Relaxed surfaces of B6TiLiAl (P6mm)

Miller indices refer to the conventional cell with roughly a = 3.0 Å, c = 19.9 Å. A slab's termination, or an adsorbate's site, needn't be the most stable one. Unless it was free, the lattice is the bulk crystal's, which may come from another functional.

A (0001) slab (4 Al, 24 B, 4 Li and 4 Ti atoms), relaxed in r2SCAN with the first 22 atoms held:
36
Lattice="3.0025 0 0 0 5.2004 0 0 0 34.6681" pbc="T T F"
B 1.501 0.867 12.328
B 0 1.733 12.328
B 0 3.467 12.328
B 1.501 4.334 12.328
Ti 0 0 13.997
Ti 1.501 2.6 13.997
B 1.501 0.867 15.598
B 0 1.733 15.598
B 0 3.467 15.598
B 1.501 4.334 15.598
Ti 0 0 17.202
Ti 1.501 2.6 17.202
B 1.501 0.867 18.795
B 0 1.733 18.795
B 0 3.467 18.795
B 1.501 4.334 18.795
Li 0 0 20.509
Li 1.501 2.6 20.509
B 1.501 0.867 22.408
B 0 1.733 22.408
B 0 3.467 22.408
B 1.501 4.334 22.408
Li 0 0 7.719
B 1.501 0.877 9.132
B 0 1.741 9.124
B 0 3.46 9.124
B 1.501 4.324 9.132
Al 1.501 2.6 10.615
Al 0 0 10.651
Al 1.501 2.6 23.939
Al 0 0 23.979
B 1.501 0.866 25.503
B 0 1.725 25.528
B 0 3.476 25.528
B 1.501 4.334 25.503
Li 1.501 2.6 26.923

A (0001) slab (2 Al, 12 B, 2 Li and 2 Ti atoms), relaxed in r2SCAN with the first 9 atoms held:
18
Lattice="3.0025 0 0 -1.5012 2.6002 0 0 0 32.7689" pbc="T T F"
Li 0 0 12.26
B 1.501 0.867 14.041
B 0 1.733 14.041
Al 0 0 15.548
B 1.501 0.867 17.238
B 0 1.733 17.238
Ti 0 0 18.907
B 1.501 0.867 20.509
B 0 1.733 20.509
B 1.501 0.867 7.391
B 0 1.733 7.391
Al 0 0 8.9
B 1.501 0.867 10.466
B 0 1.733 10.466
Ti 0 0 22.118
B 1.501 0.867 23.709
B 0 1.733 23.709
Li 0 0 25.125
